Relaxed structures from a DFT study of HexSH adsorbed on bare Cu(111)

They can include metastable forms and reference structures, such as a clean host or a free molecule. Learned potentials proposed many of the starting structures, and made any amorphous part.

A slab (C6Cu108H14S), relaxed in r2SCAN+rVV10 with the first 54 atoms held:
129
Lattice="13.0813 0 0 -6.5407 11.3288 0 0 0 30" pbc="T T F"
Cu 2.907 0 5
Cu 7.267 0 5
Cu 11.628 0 5
Cu 0.727 1.259 5
Cu 5.087 1.259 5
Cu 9.448 1.259 5
Cu -1.454 2.518 5
Cu 2.907 2.518 5
Cu 7.267 2.518 5
Cu 0.727 3.776 5
Cu 5.087 3.776 5
Cu 9.448 3.776 5
Cu -1.454 5.035 5
Cu 2.907 5.035 5
Cu 7.267 5.035 5
Cu -3.634 6.294 5
Cu 0.727 6.294 5
Cu 5.087 6.294 5
Cu -1.454 7.553 5
Cu 2.907 7.553 5
Cu 7.267 7.553 5
Cu -3.634 8.811 5
Cu 0.727 8.811 5
Cu 5.087 8.811 5
Cu -5.814 10.07 5
Cu -1.454 10.07 5
Cu 2.907 10.07 5
Cu 1.454 0 7.056
Cu 5.814 0 7.056
Cu 10.174 0 7.056
Cu -0.727 1.259 7.056
Cu 3.634 1.259 7.056
Cu 7.994 1.259 7.056
Cu 1.454 2.518 7.056
Cu 5.814 2.518 7.056
Cu 10.174 2.518 7.056
Cu -0.727 3.776 7.056
Cu 3.634 3.776 7.056
Cu 7.994 3.776 7.056
Cu -2.907 5.035 7.056
Cu 1.454 5.035 7.056
Cu 5.814 5.035 7.056
Cu -0.727 6.294 7.056
Cu 3.634 6.294 7.056
Cu 7.994 6.294 7.056
Cu -2.907 7.553 7.056
Cu 1.454 7.553 7.056
Cu 5.814 7.553 7.056
Cu -5.087 8.811 7.056
Cu -0.727 8.811 7.056
Cu 3.634 8.811 7.056
Cu -2.907 10.07 7.056
Cu 1.454 10.07 7.056
Cu 5.814 10.07 7.056
Cu 2.172 1.244 9.096
Cu 6.536 1.245 9.098
Cu 10.891 1.239 9.097
Cu -0.012 2.502 9.092
Cu 4.357 2.505 9.096
Cu 8.715 2.502 9.099
Cu 2.171 3.765 9.097
Cu 6.535 3.762 9.1
Cu 10.894 3.759 9.092
Cu 0 5.039 9.13
Cu 4.355 5.024 9.094
Cu 8.715 5.02 9.1
Cu -2.189 6.28 9.094
Cu 2.156 6.281 9.126
Cu 6.537 6.279 9.099
Cu 0.001 7.525 9.131
Cu 4.359 7.536 9.091
Cu 8.714 7.538 9.1
Cu -2.187 8.8 9.095
Cu 2.172 8.798 9.097
Cu 6.533 8.795 9.099
Cu -4.368 10.055 9.099
Cu -0.009 10.057 9.095
Cu 4.353 10.053 9.099
Cu -2.188 11.318 9.098
Cu 2.173 11.314 9.1
Cu 6.531 11.312 9.097
Cu 0.715 1.227 11.132
Cu 5.08 1.239 11.134
Cu 9.436 1.237 11.141
Cu 2.902 2.491 11.124
Cu 7.258 2.496 11.138
Cu 11.608 2.49 11.129
Cu 0.713 3.731 11.116
Cu 5.084 3.754 11.142
Cu 9.431 3.751 11.141
Cu -1.492 5.009 11.12
Cu 2.918 4.998 11.122
Cu 7.257 5.013 11.141
Cu 5.081 6.273 11.138
Cu 9.428 6.271 11.142
Cu -1.492 7.537 11.123
Cu 7.256 7.531 11.14
Cu 2.923 7.55 11.113
Cu -3.651 8.792 11.14
Cu 0.722 8.817 11.126
Cu 5.083 8.793 11.142
Cu 7.255 10.048 11.137
Cu -1.464 10.05 11.133
Cu 2.902 10.056 11.141
Cu -3.644 11.304 11.134
Cu 0.716 11.315 11.142
Cu 5.076 11.307 11.14
Cu 0.719 6.259 11.281
H 0.132 3.591 13.383
S 0.862 6.595 13.567
H 1.691 1.647 13.701
H 4.112 2.133 13.822
H -3.188 11.057 13.788
H 2.495 4.033 13.869
H 2.131 6.26 13.873
C 0.41 3.9 14.405
H -1.042 5.507 14.382
C 2.124 2.064 14.625
C 1.874 3.567 14.649
C 0.014 5.347 14.614
C 3.809 0.179 14.678
C 3.597 1.685 14.685
H -1.672 11.247 14.665
H -0.22 3.299 15.072
H 1.582 1.587 15.451
H 4.058 2.128 15.575
H 2.206 3.985 15.608
H 0.19 5.667 15.644
H -3.19 11.039 15.552

A slab (C6Cu108H14S), relaxed in r2SCAN+rVV10 with the first 54 atoms held:
129
Lattice="13.0813 0 0 -6.5407 11.3288 0 0 0 30" pbc="T T F"
Cu 2.907 0 5
Cu 7.267 0 5
Cu 11.628 0 5
Cu 0.727 1.259 5
Cu 5.087 1.259 5
Cu 9.448 1.259 5
Cu -1.454 2.518 5
Cu 2.907 2.518 5
Cu 7.267 2.518 5
Cu 0.727 3.776 5
Cu 5.087 3.776 5
Cu 9.448 3.776 5
Cu -1.454 5.035 5
Cu 2.907 5.035 5
Cu 7.267 5.035 5
Cu -3.634 6.294 5
Cu 0.727 6.294 5
Cu 5.087 6.294 5
Cu -1.454 7.553 5
Cu 2.907 7.553 5
Cu 7.267 7.553 5
Cu -3.634 8.811 5
Cu 0.727 8.811 5
Cu 5.087 8.811 5
Cu -5.814 10.07 5
Cu -1.454 10.07 5
Cu 2.907 10.07 5
Cu 1.454 0 7.056
Cu 5.814 0 7.056
Cu 10.174 0 7.056
Cu -0.727 1.259 7.056
Cu 3.634 1.259 7.056
Cu 7.994 1.259 7.056
Cu 1.454 2.518 7.056
Cu 5.814 2.518 7.056
Cu 10.174 2.518 7.056
Cu -0.727 3.776 7.056
Cu 3.634 3.776 7.056
Cu 7.994 3.776 7.056
Cu -2.907 5.035 7.056
Cu 1.454 5.035 7.056
Cu 5.814 5.035 7.056
Cu -0.727 6.294 7.056
Cu 3.634 6.294 7.056
Cu 7.994 6.294 7.056
Cu -2.907 7.553 7.056
Cu 1.454 7.553 7.056
Cu 5.814 7.553 7.056
Cu -5.087 8.811 7.056
Cu -0.727 8.811 7.056
Cu 3.634 8.811 7.056
Cu -2.907 10.07 7.056
Cu 1.454 10.07 7.056
Cu 5.814 10.07 7.056
Cu 2.17 1.246 9.099
Cu 6.531 1.242 9.098
Cu 10.89 1.242 9.099
Cu -0.012 2.501 9.091
Cu 4.353 2.503 9.099
Cu 8.713 2.501 9.098
Cu 2.172 3.763 9.095
Cu 6.533 3.761 9.099
Cu 10.896 3.758 9.093
Cu 0.003 5.036 9.126
Cu 4.357 5.024 9.094
Cu 8.714 5.018 9.1
Cu -2.186 6.28 9.1
Cu 2.161 6.28 9.126
Cu 6.538 6.281 9.096
Cu 0.004 7.524 9.132
Cu 4.356 7.538 9.094
Cu 8.714 7.541 9.098
Cu -2.186 8.8 9.095
Cu 2.172 8.799 9.097
Cu 6.532 8.799 9.098
Cu -4.369 10.059 9.097
Cu -0.011 10.058 9.093
Cu 4.352 10.057 9.1
Cu -2.19 11.318 9.098
Cu 2.17 11.314 9.1
Cu 6.531 11.315 9.099
Cu 0.714 1.231 11.141
Cu 5.076 1.237 11.14
Cu 9.436 1.236 11.141
Cu 2.899 2.489 11.141
Cu 7.256 2.492 11.133
Cu 11.616 2.49 11.138
Cu 0.719 3.725 11.113
Cu 9.433 3.746 11.137
Cu 5.081 3.75 11.139
Cu -1.484 5 11.12
Cu 2.921 4.992 11.117
Cu 7.253 5.014 11.133
Cu 5.081 6.275 11.13
Cu 9.425 6.275 11.13
Cu -1.483 7.544 11.125
Cu 7.254 7.535 11.136
Cu 2.919 7.558 11.118
Cu -3.652 8.799 11.134
Cu 0.72 8.819 11.125
Cu 5.083 8.797 11.142
Cu -1.466 10.057 11.135
Cu 2.898 10.059 11.144
Cu 7.255 10.052 11.138
Cu -3.646 11.309 11.139
Cu 0.715 11.315 11.143
Cu 5.075 11.309 11.141
Cu 0.709 6.275 11.272
H -1.645 7.457 13.401
S 1.157 6.112 13.535
H 9.346 3.737 13.683
H 7.079 4.855 13.742
H 9.241 6.205 13.658
H -1.617 5.033 13.752
H 0.618 4.928 13.887
C -1.383 7.073 14.402
H 0.476 8.188 14.381
H 7.061 3.281 14.537
C 7.475 4.29 14.596
C 8.994 4.28 14.576
C -1.966 5.68 14.572
C 9.593 5.678 14.561
C 0.115 7.181 14.604
H -1.853 7.764 15.113
H 9.38 3.72 15.435
H 9.214 6.258 15.411
H 7.093 4.765 15.504
H -1.601 5.226 15.504
H 0.403 6.932 15.628

A slab (C6Cu108H14S), relaxed in r2SCAN+rVV10 with the first 54 atoms held:
129
Lattice="13.0813 0 0 -6.5407 11.3288 0 0 0 30" pbc="T T F"
Cu 2.907 0 5
Cu 7.267 0 5
Cu 11.628 0 5
Cu 0.727 1.259 5
Cu 5.087 1.259 5
Cu 9.448 1.259 5
Cu -1.454 2.518 5
Cu 2.907 2.518 5
Cu 7.267 2.518 5
Cu 0.727 3.776 5
Cu 5.087 3.776 5
Cu 9.448 3.776 5
Cu -1.454 5.035 5
Cu 2.907 5.035 5
Cu 7.267 5.035 5
Cu -3.634 6.294 5
Cu 0.727 6.294 5
Cu 5.087 6.294 5
Cu -1.454 7.553 5
Cu 2.907 7.553 5
Cu 7.267 7.553 5
Cu -3.634 8.811 5
Cu 0.727 8.811 5
Cu 5.087 8.811 5
Cu -5.814 10.07 5
Cu -1.454 10.07 5
Cu 2.907 10.07 5
Cu 1.454 0 7.056
Cu 5.814 0 7.056
Cu 10.174 0 7.056
Cu -0.727 1.259 7.056
Cu 3.634 1.259 7.056
Cu 7.994 1.259 7.056
Cu 1.454 2.518 7.056
Cu 5.814 2.518 7.056
Cu 10.174 2.518 7.056
Cu -0.727 3.776 7.056
Cu 3.634 3.776 7.056
Cu 7.994 3.776 7.056
Cu -2.907 5.035 7.056
Cu 1.454 5.035 7.056
Cu 5.814 5.035 7.056
Cu -0.727 6.294 7.056
Cu 3.634 6.294 7.056
Cu 7.994 6.294 7.056
Cu -2.907 7.553 7.056
Cu 1.454 7.553 7.056
Cu 5.814 7.553 7.056
Cu -5.087 8.811 7.056
Cu -0.727 8.811 7.056
Cu 3.634 8.811 7.056
Cu -2.907 10.07 7.056
Cu 1.454 10.07 7.056
Cu 5.814 10.07 7.056
Cu 2.171 1.241 9.092
Cu 6.535 1.246 9.099
Cu 10.898 1.242 9.094
Cu 0.003 2.518 9.133
Cu 4.357 2.506 9.092
Cu 8.718 2.503 9.099
Cu 2.156 3.762 9.128
Cu 6.54 3.764 9.1
Cu 10.898 3.762 9.096
Cu 0.003 5.007 9.129
Cu 4.358 5.021 9.092
Cu 8.718 5.024 9.099
Cu -2.186 6.285 9.093
Cu 2.172 6.283 9.095
Cu 6.538 6.282 9.095
Cu -0.011 7.542 9.093
Cu 4.354 7.541 9.096
Cu 8.715 7.54 9.1
Cu -2.189 8.801 9.099
Cu 2.171 8.802 9.096
Cu 6.533 8.798 9.1
Cu -4.369 10.055 9.1
Cu -0.009 10.057 9.098
Cu 4.352 10.054 9.099
Cu -2.188 11.314 9.098
Cu 2.175 11.315 9.098
Cu 6.53 11.314 9.094
Cu 0.725 1.21 11.122
Cu 5.083 1.23 11.134
Cu 9.438 1.233 11.137
Cu 2.915 2.473 11.11
Cu 7.263 2.495 11.135
Cu 11.595 2.491 11.125
Cu 5.085 3.753 11.127
Cu 9.434 3.76 11.137
Cu -1.488 5.027 11.12
Cu 2.917 5.033 11.107
Cu 7.261 5.021 11.136
Cu 0.716 6.303 11.12
Cu 5.091 6.285 11.128
Cu 9.434 6.279 11.144
Cu -1.467 7.537 11.137
Cu 2.902 7.548 11.13
Cu 7.259 7.535 11.141
Cu -3.644 8.792 11.141
Cu 0.717 8.798 11.141
Cu 5.078 8.794 11.143
Cu -1.463 10.049 11.14
Cu 7.257 10.043 11.142
Cu 2.898 10.052 11.141
Cu -3.639 11.3 11.141
Cu 0.719 11.305 11.134
Cu 5.077 11.305 11.137
Cu 0.727 3.764 11.287
H 3.061 5.122 13.195
H 5.065 3.557 13.464
H 7.361 2.365 13.58
S 0.534 3.65 13.609
H 0.139 4.892 13.955
H 2.678 2.813 14.061
H 7.021 4.818 14.147
C 2.93 4.959 14.281
C 2.152 3.676 14.477
C 5.192 3.776 14.541
C 7.513 2.766 14.592
H 2.343 5.811 14.638
H 4.814 5.89 14.609
H 8.581 2.967 14.7
C 6.672 4.013 14.808
C 4.316 4.965 14.922
H 4.863 2.87 15.063
H 7.24 1.973 15.293
H 1.943 3.477 15.53
H 6.805 4.381 15.832
H 4.227 5.019 16.013

A slab (C6Cu108H14S), relaxed in rev-vdW-DF2 with the first 54 atoms held:
129
Lattice="13.2553 0 0 -6.6277 11.4794 0 0 0 30.399" pbc="T T F"
Cu 2.946 0 5.066
Cu 7.364 0 5.066
Cu 11.783 0 5.066
Cu 0.737 1.276 5.066
Cu 5.155 1.276 5.066
Cu 9.574 1.276 5.066
Cu -1.473 2.551 5.066
Cu 2.946 2.551 5.066
Cu 7.364 2.551 5.066
Cu 0.737 3.826 5.066
Cu 5.155 3.826 5.066
Cu 9.574 3.826 5.066
Cu -1.473 5.102 5.066
Cu 2.946 5.102 5.066
Cu 7.364 5.102 5.066
Cu -3.682 6.378 5.066
Cu 0.737 6.378 5.066
Cu 5.155 6.378 5.066
Cu -1.473 7.654 5.066
Cu 2.946 7.654 5.066
Cu 7.364 7.654 5.066
Cu -3.682 8.928 5.066
Cu 0.737 8.928 5.066
Cu 5.155 8.928 5.066
Cu -5.891 10.204 5.066
Cu -1.473 10.204 5.066
Cu 2.946 10.204 5.066
Cu 1.473 0 7.15
Cu 5.891 0 7.15
Cu 10.309 0 7.15
Cu -0.737 1.276 7.15
Cu 3.682 1.276 7.15
Cu 8.1 1.276 7.15
Cu 1.473 2.551 7.15
Cu 5.891 2.551 7.15
Cu 10.309 2.551 7.15
Cu -0.737 3.826 7.15
Cu 3.682 3.826 7.15
Cu 8.1 3.826 7.15
Cu -2.946 5.102 7.15
Cu 1.473 5.102 7.15
Cu 5.891 5.102 7.15
Cu -0.737 6.378 7.15
Cu 3.682 6.378 7.15
Cu 8.1 6.378 7.15
Cu -2.946 7.654 7.15
Cu 1.473 7.654 7.15
Cu 5.891 7.654 7.15
Cu -5.155 8.928 7.15
Cu -0.737 8.928 7.15
Cu 3.682 8.928 7.15
Cu -2.946 10.204 7.15
Cu 1.473 10.204 7.15
Cu 5.891 10.204 7.15
Cu 2.196 1.259 9.219
Cu 6.615 1.256 9.218
Cu 11.033 1.255 9.219
Cu -0.016 2.531 9.21
Cu 4.407 2.533 9.219
Cu 8.826 2.531 9.217
Cu 2.198 3.809 9.214
Cu 6.617 3.807 9.217
Cu 11.037 3.804 9.211
Cu 0 5.101 9.247
Cu 4.411 5.087 9.212
Cu 8.827 5.081 9.216
Cu -2.218 6.359 9.216
Cu 2.184 6.36 9.247
Cu 6.621 6.361 9.215
Cu 4.41 7.635 9.212
Cu 8.827 7.638 9.216
Cu -2.218 8.915 9.212
Cu 2.198 8.913 9.215
Cu 6.616 8.913 9.217
Cu -4.431 10.19 9.216
Cu -0.013 10.188 9.212
Cu 4.407 10.187 9.219
Cu -2.222 11.465 9.217
Cu 2.197 11.461 9.22
Cu 6.615 11.462 9.219
Cu 0.001 7.619 9.251
Cu 0.718 1.242 11.291
Cu 5.138 1.248 11.29
Cu 9.557 1.248 11.292
Cu 2.932 2.517 11.291
Cu 7.348 2.522 11.284
Cu 11.765 2.519 11.289
Cu 0.723 3.77 11.261
Cu 5.144 3.795 11.289
Cu 9.552 3.792 11.286
Cu -1.511 5.061 11.267
Cu 2.952 5.054 11.265
Cu 7.344 5.075 11.28
Cu 5.142 6.352 11.281
Cu 9.546 6.352 11.275
Cu -1.508 7.638 11.267
Cu 7.346 7.628 11.285
Cu 2.951 7.651 11.266
Cu -3.706 8.909 11.282
Cu 0.725 8.929 11.274
Cu 5.145 8.906 11.291
Cu -1.49 10.184 11.284
Cu 2.932 10.185 11.294
Cu 7.346 10.179 11.287
Cu -3.699 11.454 11.289
Cu 0.719 11.46 11.293
Cu 5.138 11.454 11.29
Cu 0.709 6.354 11.431
H -1.645 7.602 13.577
S 1.119 6.174 13.739
H 9.355 6.427 13.849
H 9.348 3.948 14.031
H 7.119 5.148 13.989
H -1.718 5.177 14.023
H 0.502 5.009 14.07
C -1.402 7.239 14.599
H 0.505 8.291 14.574
C -2.049 5.876 14.817
C 9.681 5.937 14.792
C 0.103 7.292 14.803
H 7.033 3.647 14.934
C 7.493 4.645 14.899
C 9.016 4.566 14.889
H -1.847 7.98 15.288
H 9.32 6.59 15.608
H 9.374 4.045 15.795
H 7.128 5.221 15.764
H -1.71 5.444 15.778
H 0.381 7.038 15.838

A slab (C6Cu108H14S), relaxed in vdW-DF2 with the first 54 atoms held:
129
Lattice="13.7917 0 0 -6.8958 11.9439 0 0 0 31.629" pbc="T T F"
Cu 3.065 0 5.271
Cu 7.662 0 5.271
Cu 12.259 0 5.271
Cu 0.766 1.327 5.271
Cu 5.363 1.327 5.271
Cu 9.961 1.327 5.271
Cu -1.533 2.655 5.271
Cu 3.065 2.655 5.271
Cu 7.662 2.655 5.271
Cu 0.767 3.981 5.271
Cu 5.363 3.981 5.271
Cu 9.961 3.981 5.271
Cu -1.533 5.308 5.271
Cu 3.065 5.308 5.271
Cu 7.662 5.308 5.271
Cu -3.831 6.636 5.271
Cu 0.766 6.636 5.271
Cu 5.363 6.636 5.271
Cu -1.533 7.963 5.271
Cu 3.065 7.963 5.271
Cu 7.662 7.963 5.271
Cu -3.831 9.289 5.271
Cu 0.767 9.289 5.271
Cu 5.363 9.289 5.271
Cu -6.13 10.617 5.271
Cu -1.533 10.617 5.271
Cu 3.065 10.617 5.271
Cu 1.533 0 7.439
Cu 6.13 0 7.439
Cu 10.726 0 7.439
Cu -0.766 1.327 7.439
Cu 3.831 1.327 7.439
Cu 8.428 1.327 7.439
Cu 1.533 2.655 7.439
Cu 6.13 2.655 7.439
Cu 10.726 2.655 7.439
Cu -0.766 3.981 7.439
Cu 3.831 3.981 7.439
Cu 8.428 3.981 7.439
Cu -3.065 5.308 7.439
Cu 1.533 5.308 7.439
Cu 6.13 5.308 7.439
Cu -0.767 6.636 7.439
Cu 3.831 6.636 7.439
Cu 8.428 6.636 7.439
Cu -3.065 7.963 7.439
Cu 1.533 7.963 7.439
Cu 6.13 7.963 7.439
Cu -5.363 9.289 7.439
Cu -0.767 9.289 7.439
Cu 3.831 9.289 7.439
Cu -3.065 10.617 7.439
Cu 1.533 10.617 7.439
Cu 6.13 10.617 7.439
Cu 2.28 1.3 9.589
Cu 6.878 1.298 9.589
Cu 11.474 1.296 9.59
Cu -0.022 2.624 9.578
Cu 4.58 2.626 9.589
Cu 9.177 2.623 9.588
Cu 11.479 3.947 9.578
Cu 2.282 3.952 9.581
Cu 6.879 3.951 9.587
Cu -0.003 5.3 9.626
Cu 4.586 5.283 9.579
Cu 9.178 5.277 9.585
Cu -2.313 6.607 9.58
Cu 2.264 6.607 9.626
Cu 6.883 6.608 9.586
Cu -0.002 7.915 9.627
Cu 4.585 7.933 9.58
Cu 9.178 7.937 9.584
Cu -2.314 9.267 9.578
Cu 2.282 9.264 9.583
Cu 6.879 9.264 9.588
Cu -4.615 10.592 9.586
Cu -0.019 10.59 9.581
Cu 4.58 10.588 9.59
Cu -2.316 11.919 9.588
Cu 2.28 11.915 9.59
Cu 6.878 11.916 9.589
Cu 7.638 2.61 11.748
Cu 12.233 2.609 11.749
Cu 0.745 3.909 11.719
Cu 5.346 3.934 11.749
Cu 9.931 3.932 11.746
Cu 3.066 5.243 11.716
Cu -1.582 5.252 11.72
Cu 7.635 5.267 11.741
Cu 5.342 6.594 11.743
Cu 9.926 6.595 11.732
Cu -1.579 7.933 11.717
Cu 3.065 7.945 11.719
Cu 7.636 7.921 11.747
Cu -3.863 9.254 11.742
Cu 0.746 9.275 11.733
Cu -1.559 10.579 11.746
Cu 7.637 10.576 11.749
Cu 0.74 1.278 11.752
Cu 5.338 1.284 11.752
Cu 9.936 1.285 11.754
Cu 3.043 2.605 11.752
Cu 5.347 9.252 11.752
Cu 3.042 10.582 11.754
Cu -3.855 11.902 11.751
Cu 0.74 11.909 11.754
Cu 5.338 11.903 11.752
Cu 0.727 6.598 11.928
H -1.689 7.827 14.314
S 1.122 6.446 14.477
H 9.823 6.628 14.562
H 7.572 5.313 14.673
H 9.817 4.142 14.772
H 0.538 5.264 14.773
H -1.767 5.395 14.789
C -1.465 7.476 15.329
H 0.44 8.536 15.371
C 10.134 6.152 15.504
H 7.489 3.836 15.636
C 7.932 4.833 15.59
C 9.47 4.765 15.606
C -2.117 6.098 15.556
C 0.05 7.535 15.568
H -1.917 8.207 16.012
H 9.765 6.799 16.31
H 7.554 5.412 16.437
H 9.807 4.267 16.524
H -1.799 5.693 16.526
H 0.304 7.265 16.594
